Relaxed surfaces of AlAgMn2 (P4/mmm)

Miller indices refer to the conventional cell with roughly a = 2.8 Å, c = 7.4 Å. A slab's termination, or an adsorbate's site, needn't be the most stable one. Unless it was free, the lattice is the bulk crystal's, which may come from another functional.

A (001) slab (4 Ag, 4 Al and 8 Mn atoms), relaxed in RPBE with the first 8 atoms held:
16
Lattice="3.9264 0 0 0 3.9264 0 0 0 28.4955" pbc="T T F"
Ag 0 0 5.967
Ag 1.963 1.963 5.967
Mn 1.963 0 8.097
Mn 0 1.963 8.097
Al 0 0 10.01
Al 1.963 1.963 10.01
Mn 1.963 0 11.926
Mn 0 1.963 11.926
Ag 0 0 14.07
Ag 1.963 1.963 14.07
Mn 1.963 0 16.213
Mn 0 1.963 16.213
Al 0 0 18.101
Al 1.963 1.963 18.101
Mn 1.963 0 20.01
Mn 0 1.963 20.01

A (001) slab with H added as an adsorbate (16 Ag, 16 Al, 1 H and 32 Mn atoms), relaxed in RPBE with the first 32 atoms held:
65
Lattice="7.8529 0 0 0 7.8529 0 0 0 28.4955" pbc="T T F"
Ag 0 0 5.967
Ag 3.926 0 5.967
Ag 1.963 1.963 5.967
Ag 5.89 1.963 5.967
Ag 0 3.926 5.967
Ag 3.926 3.926 5.967
Ag 1.963 5.89 5.967
Ag 5.89 5.89 5.967
Mn 1.963 0 8.097
Mn 5.89 0 8.097
Mn 0 1.963 8.097
Mn 3.926 1.963 8.097
Mn 1.963 3.926 8.097
Mn 5.89 3.926 8.097
Mn 0 5.89 8.097
Mn 3.926 5.89 8.097
Al 0 0 10.01
Al 3.926 0 10.01
Al 1.963 1.963 10.01
Al 5.89 1.963 10.01
Al 0 3.926 10.01
Al 3.926 3.926 10.01
Al 1.963 5.89 10.01
Al 5.89 5.89 10.01
Mn 1.963 0 11.926
Mn 5.89 0 11.926
Mn 0 1.963 11.926
Mn 3.926 1.963 11.926
Mn 1.963 3.926 11.926
Mn 5.89 3.926 11.926
Mn 0 5.89 11.926
Mn 3.926 5.89 11.926
Ag 0.001 -0.001 14.06
Ag 3.926 0 14.061
Ag 1.964 1.963 14.061
Ag 5.889 1.964 14.06
Ag 0 3.927 14.061
Ag 3.926 3.927 14.064
Ag 1.964 5.889 14.064
Ag 5.89 5.889 14.061
Mn 1.967 0 16.203
Mn 0.002 1.965 16.19
Mn 3.923 1.963 16.203
Mn 1.96 3.923 16.203
Mn 5.89 3.93 16.203
Mn 0 5.886 16.203
Mn 3.93 5.893 16.203
Mn 5.888 7.851 16.19
Al 3.944 0.003 18.092
Al 7.851 0.002 18.084
Al 1.946 1.96 18.092
Al 5.891 1.961 18.084
Al 3.924 3.929 18.087
Al 7.85 3.909 18.092
Al 1.966 5.887 18.087
Al 5.892 5.907 18.092
Mn 5.906 0.016 20.007
Mn 7.837 1.947 20.007
Mn 3.909 1.97 19.979
Mn 1.954 3.917 19.992
Mn 5.883 3.944 19.979
Mn 0.007 5.872 19.979
Mn 3.936 5.899 19.992
Mn 1.981 7.846 19.979
H 6.871 0.982 21.136

A (001) slab with H added as an adsorbate (16 Ag, 16 Al, 1 H and 32 Mn atoms), relaxed in RPBE with the first 32 atoms held:
65
Lattice="7.8529 0 0 0 7.8529 0 0 0 28.4955" pbc="T T F"
Ag 0 0 5.967
Ag 3.926 0 5.967
Ag 1.963 1.963 5.967
Ag 5.89 1.963 5.967
Ag 0 3.926 5.967
Ag 3.926 3.926 5.967
Ag 1.963 5.89 5.967
Ag 5.89 5.89 5.967
Mn 1.963 0 8.097
Mn 5.89 0 8.097
Mn 0 1.963 8.097
Mn 3.926 1.963 8.097
Mn 1.963 3.926 8.097
Mn 5.89 3.926 8.097
Mn 0 5.89 8.097
Mn 3.926 5.89 8.097
Al 0 0 10.01
Al 3.926 0 10.01
Al 1.963 1.963 10.01
Al 5.89 1.963 10.01
Al 0 3.926 10.01
Al 3.926 3.926 10.01
Al 1.963 5.89 10.01
Al 5.89 5.89 10.01
Mn 1.963 0 11.926
Mn 5.89 0 11.926
Mn 0 1.963 11.926
Mn 3.926 1.963 11.926
Mn 1.963 3.926 11.926
Mn 5.89 3.926 11.926
Mn 0 5.89 11.926
Mn 3.926 5.89 11.926
Ag 1.963 1.963 14.069
Ag 5.89 1.963 14.056
Ag 3.929 3.929 14.064
Ag 7.85 3.929 14.064
Ag 1.963 5.89 14.056
Ag 5.89 5.89 14.077
Ag 3.929 7.85 14.064
Ag 7.85 7.85 14.064
Mn 5.891 0.009 16.222
Mn 3.957 1.963 16.186
Mn 7.822 1.963 16.188
Mn 5.891 3.917 16.222
Mn 1.962 3.958 16.187
Mn 0.009 5.89 16.224
Mn 3.917 5.89 16.223
Mn 1.962 7.822 16.187
Al 1.964 1.963 17.992
Al 0.008 0.008 18.104
Al 3.919 0.007 18.099
Al 5.887 1.963 18.13
Al 0.008 3.918 18.104
Al 3.919 3.919 18.099
Al 1.964 5.89 18.133
Al 5.89 5.89 18.11
Mn 5.886 0.012 20.023
Mn 1.968 0.08 19.995
Mn 0.074 1.963 19.996
Mn 3.85 1.963 19.99
Mn 1.968 3.847 19.995
Mn 5.886 3.914 20.023
Mn 0.01 5.89 20.021
Mn 3.918 5.89 20.022
H 2.023 1.963 20.812

A (001) slab with N added as an adsorbate (16 Ag, 16 Al, 32 Mn and 1 N atoms), relaxed in RPBE with the first 32 atoms held:
65
Lattice="7.8529 0 0 0 7.8529 0 0 0 28.4955" pbc="T T F"
Ag 0 0 5.967
Ag 3.926 0 5.967
Ag 1.963 1.963 5.967
Ag 5.89 1.963 5.967
Ag 0 3.926 5.967
Ag 3.926 3.926 5.967
Ag 1.963 5.89 5.967
Ag 5.89 5.89 5.967
Mn 1.963 0 8.097
Mn 5.89 0 8.097
Mn 0 1.963 8.097
Mn 3.926 1.963 8.097
Mn 1.963 3.926 8.097
Mn 5.89 3.926 8.097
Mn 0 5.89 8.097
Mn 3.926 5.89 8.097
Al 0 0 10.01
Al 3.926 0 10.01
Al 1.963 1.963 10.01
Al 5.89 1.963 10.01
Al 0 3.926 10.01
Al 3.926 3.926 10.01
Al 1.963 5.89 10.01
Al 5.89 5.89 10.01
Mn 1.963 0 11.926
Mn 5.89 0 11.926
Mn 0 1.963 11.926
Mn 3.926 1.963 11.926
Mn 1.963 3.926 11.926
Mn 5.89 3.926 11.926
Mn 0 5.89 11.926
Mn 3.926 5.89 11.926
Ag 3.926 3.926 14.05
Ag 0 0 14.073
Ag 3.926 0 14.064
Ag 1.962 1.962 14.066
Ag 5.891 1.962 14.066
Ag 0 3.926 14.064
Ag 1.962 5.891 14.066
Ag 5.891 5.891 14.066
Mn 1.974 0 16.211
Mn 5.879 0 16.211
Mn 0 1.974 16.211
Mn 3.926 1.982 16.198
Mn 1.982 3.926 16.198
Mn 5.871 3.926 16.198
Mn 0 5.879 16.211
Mn 3.926 5.871 16.198
Al 0 0 18.021
Al 3.926 0 18.075
Al 1.984 1.984 18.075
Al 5.869 1.984 18.075
Al 0 3.926 18.075
Al 3.926 3.926 18.136
Al 1.984 5.869 18.075
Al 5.869 5.869 18.075
Mn 1.973 0 19.919
Mn 5.88 0 19.919
Mn 0 1.973 19.919
Mn 0 5.88 19.919
Mn 3.926 1.903 20.015
Mn 1.903 3.926 20.015
Mn 5.95 3.926 20.015
Mn 3.926 5.95 20.015
N 0 0 20.15

A (001) slab (16 Ag, 16 Al and 32 Mn atoms), relaxed in RPBE with the first 32 atoms held:
64
Lattice="7.8529 0 0 0 7.8529 0 0 0 28.4955" pbc="T T F"
Ag 0 0 5.967
Ag 3.926 0 5.967
Ag 1.963 1.963 5.967
Ag 5.89 1.963 5.967
Ag 0 3.926 5.967
Ag 3.926 3.926 5.967
Ag 1.963 5.89 5.967
Ag 5.89 5.89 5.967
Mn 1.963 0 8.097
Mn 5.89 0 8.097
Mn 0 1.963 8.097
Mn 3.926 1.963 8.097
Mn 1.963 3.926 8.097
Mn 5.89 3.926 8.097
Mn 0 5.89 8.097
Mn 3.926 5.89 8.097
Al 0 0 10.01
Al 3.926 0 10.01
Al 1.963 1.963 10.01
Al 5.89 1.963 10.01
Al 0 3.926 10.01
Al 3.926 3.926 10.01
Al 1.963 5.89 10.01
Al 5.89 5.89 10.01
Mn 1.963 0 11.926
Mn 5.89 0 11.926
Mn 0 1.963 11.926
Mn 3.926 1.963 11.926
Mn 1.963 3.926 11.926
Mn 5.89 3.926 11.926
Mn 0 5.89 11.926
Mn 3.926 5.89 11.926
Ag 0 0 14.065
Ag 3.926 0 14.065
Ag 1.963 1.963 14.065
Ag 5.89 1.963 14.065
Ag 0 3.926 14.065
Ag 3.926 3.926 14.064
Ag 1.963 5.89 14.065
Ag 5.89 5.89 14.065
Mn 1.963 0 16.207
Mn 5.89 0 16.207
Mn 0 1.963 16.207
Mn 3.926 1.965 16.208
Mn 1.965 3.926 16.208
Mn 5.888 3.926 16.208
Mn 0 5.89 16.207
Mn 3.926 5.888 16.208
Al 0 0 18.093
Al 3.926 0 18.093
Al 1.963 1.963 18.094
Al 5.89 1.963 18.094
Al 0 3.926 18.093
Al 3.926 3.926 18.098
Al 1.963 5.89 18.094
Al 5.89 5.89 18.094
Mn 1.96 0 20
Mn 5.893 0 20
Mn 0 1.96 20
Mn 3.926 1.961 20.003
Mn 1.961 3.926 20.003
Mn 5.892 3.926 20.003
Mn 0 5.893 20
Mn 3.926 5.892 20.003
